Relaxed surfaces of V3AsSi5 (C2)

Miller indices refer to the conventional cell with roughly a = 4.6 Å, b = 7.9 Å, c = 6.4 Å, beta = 90.2°. A slab's termination, or an adsorbate's site, needn't be the most stable one. Unless it was free, the lattice is the bulk crystal's, which may come from another functional.

A (001) slab (2 As, 10 Si and 6 V atoms), relaxed in r2SCAN+rVV10 with the first 6 atoms held:
18
Lattice="4.5593 0 0 2.2797 3.9507 0 0 0 25.1801" pbc="T T F"
Si 1.135 0.622 11.47
V 3.396 1.971 11.537
Si 5.712 3.284 11.516
As 4.533 1.273 13.643
Si 2.253 2.67 13.643
V 4.533 3.947 13.643
As 4.798 1.403 6.926
Si 2.36 2.593 7.3
V 4.604 3.913 7.435
Si 3.457 0.642 9.414
V 5.672 1.953 9.399
Si 3.362 3.276 9.411
V 5.668 1.979 15.728
Si 3.378 0.596 15.835
Si 3.344 3.314 15.793
V 3.406 1.971 17.779
Si 1.15 0.708 17.931
Si 5.662 3.214 17.955

A (20-1) slab (5 As, 25 Si and 15 V atoms), relaxed in r2SCAN+rVV10:
45
Lattice="7.8215 0 0 3.8305 6.8193 0 0 0 23.8927" pbc="T T F"
As 7.317 2.549 7.264
Si 4.137 3.189 7.365
Si 5.594 5.092 7.392
Si 10.57 5.404 7.357
V 5.455 0.886 7.504
V 0.543 0.381 7.781
Si 2.995 1.088 7.81
Si 8.165 5.565 7.903
V 9.517 3.276 8.084
Si 5.412 2.429 9.406
V 4.082 4.679 9.495
Si 6.74 0.123 9.552
V 7.147 4.217 9.745
As 5.789 6.473 9.727
Si 8.44 1.879 9.775
V 4.347 0.239 10.144
Si 3.033 2.49 10.063
Si 9.524 4.843 10.112
V 6.75 1.669 11.599
Si 5.414 3.923 11.607
Si 4.047 6.218 11.644
V 1.968 1.157 11.946
As 8.445 3.454 11.946
Si 7.146 5.673 11.946
Si 4.358 1.823 12.248
V 3.01 4.058 12.293
Si 9.52 6.326 12.286
V 5.433 5.452 13.749
Si 8.105 0.881 13.83
Si 6.705 3.193 13.78
Si 1.999 2.687 14.118
V 8.415 4.959 14.148
As 3.283 0.429 14.165
Si 4.362 3.309 14.341
V 5.682 1.038 14.397
Si 10.823 5.596 14.486
V 8.075 2.432 15.809
Si 6.741 4.731 15.99
Si 1.524 0.227 16.083
V 3.342 2.019 16.111
V 4.326 4.803 16.388
Si 6.955 0.26 16.528
Si 5.704 2.556 16.536
Si 8.413 6.742 16.501
As 9.786 3.994 16.629

A (201) slab (5 As, 25 Si and 15 V atoms), relaxed in r2SCAN+rVV10:
45
Lattice="7.837 0 0 -3.8539 6.824 0 0 0 23.9011" pbc="T T F"
As 0.624 2.409 7.29
Si -2.069 6.576 7.298
Si 3.094 2.081 7.383
V 4.384 4.336 7.483
Si 2.006 5.054 7.505
V 7.245 0.301 7.788
Si 5.448 2.106 7.911
Si -1.084 4.46 7.98
V 0.265 6.723 8.124
V 1.708 1.3 9.449
Si 3.02 3.585 9.372
Si 4.466 5.841 9.52
Si -0.664 1.93 9.704
V 0.626 4.212 9.753
As 2.035 6.504 9.819
Si 4.106 1.502 10.104
V 5.444 3.688 10.168
Si -1.074 5.989 10.192
Si 0.391 0.561 11.576
Si 1.784 2.837 11.575
V 3.034 5.106 11.61
V 5.838 1.198 11.951
As -0.67 3.474 11.951
Si 0.628 5.698 11.951
V 2.782 0.678 12.291
Si 4.108 2.966 12.325
Si -2.432 5.298 12.326
V 0.362 2.079 13.733
Si 1.718 4.36 13.709
Si 3.1 6.664 13.798
As 4.491 0.496 14.082
V -0.665 4.966 14.148
Si 5.819 2.72 14.197
Si 2.719 2.286 14.382
V 4.104 4.476 14.452
Si -2.389 6.742 14.53
V 1.699 5.886 15.777
Si 0.391 3.599 15.921
Si 6.821 1.305 15.99
V 4.365 1.982 16.113
V 1.448 1.475 16.418
Si -0.611 6.582 16.396
Si 4.102 6.067 16.518
Si 2.718 3.782 16.603
As -2.234 4.077 16.611

A (13-1) slab (5 As, 25 Si and 15 V atoms), relaxed in r2SCAN+rVV10 with the first 14 atoms held:
45
Lattice="7.8126 0 0 -3.8448 6.8291 0 0 0 23.9156" pbc="T T F"
V 0.27 2.131 10.169
Si 1.549 4.47 10.174
Si 2.92 6.719 10.191
V 2.645 0.746 11.609
Si 3.968 2.999 11.642
As -2.522 5.322 11.577
Si 5.064 0.098 11.917
Si 6.339 2.368 11.948
V -0.147 4.676 11.975
Si 0.227 0.669 12.322
Si 1.597 2.919 12.339
V 2.915 5.16 12.318
As 3.968 1.522 13.725
V 5.29 3.775 13.758
As 3.933 6.145 7.12
Si 2.64 3.669 7.293
Si 3.742 0.686 7.55
V 1.339 1.506 7.503
Si 5.114 3.343 7.58
V -1.53 5.504 7.784
Si 0.279 3.746 7.886
Si 6.788 1.453 8.002
V 1.644 5.881 8.106
As 2.683 2.307 9.393
V 3.956 4.589 9.439
Si -2.553 6.815 9.503
Si -1.402 3.911 9.72
V 5.066 1.658 9.757
Si -0.163 6.174 9.802
Si -1.207 5.962 13.865
Si -0.108 3.179 14.135
Si 1.185 5.392 14.084
V 6.336 0.925 14.16
V 1.598 1.354 14.406
Si 2.893 3.689 14.41
Si 4.207 5.969 14.508
V 0.092 6.821 15.795
Si 5.303 2.138 16.125
V 1.278 3.912 16.146
As -1.103 4.614 16.202
Si -0.001 1.814 16.34
Si 2.414 6.126 16.288
V 4.25 4.374 16.407
Si -2.396 6.735 16.549
Si 2.88 2.097 16.624

A (131) slab (5 As, 25 Si and 15 V atoms), relaxed in r2SCAN+rVV10 with the first 15 atoms held:
45
Lattice="7.8215 0 0 -3.856 6.8304 0 0 0 23.9279" pbc="T T F"
As -1.874 6.419 10.146
Si 3.344 1.888 10.211
V 4.646 4.153 10.179
Si 5.738 0.435 11.571
V -0.794 2.768 11.611
Si 0.533 5.004 11.618
Si 1.607 2.15 11.951
Si 2.872 4.426 11.951
V -3.563 6.665 11.964
V 3.332 0.351 12.324
As 4.634 2.616 12.291
Si -1.825 4.916 12.357
Si 0.569 3.463 13.716
Si 7.041 1.201 13.764
V 1.858 5.796 13.756
Si 4.402 1.082 7.336
Si -0.762 5.712 7.371
V 5.702 3.522 7.518
Si 0.279 2.806 7.62
Si 1.659 5.45 7.577
As 3.231 3.323 7.729
V 6.769 0.711 7.791
Si -3.148 5.785 7.877
V 2.029 1.109 8.139
Si -0.718 4.232 9.412
Si 5.687 1.99 9.523
V 0.517 6.563 9.544
Si 0.216 1.402 9.827
V 1.674 3.649 9.764
Si 2.951 5.957 9.758
Si 1.571 0.62 14.094
Si 4.264 5.2 14.133
V 2.936 2.91 14.17
As -0.51 5.638 14.401
V -1.8 3.369 14.475
Si 4.698 1.183 14.622
V 0.474 2.008 15.801
Si 1.864 4.249 15.974
Si 3.237 6.535 15.961
V -2.153 5.895 16.14
Si 2.781 1.306 16.304
Si 4.366 3.841 16.305
V 0.775 6.383 16.43
Si -0.431 4.144 16.68
As 5.929 1.78 16.801
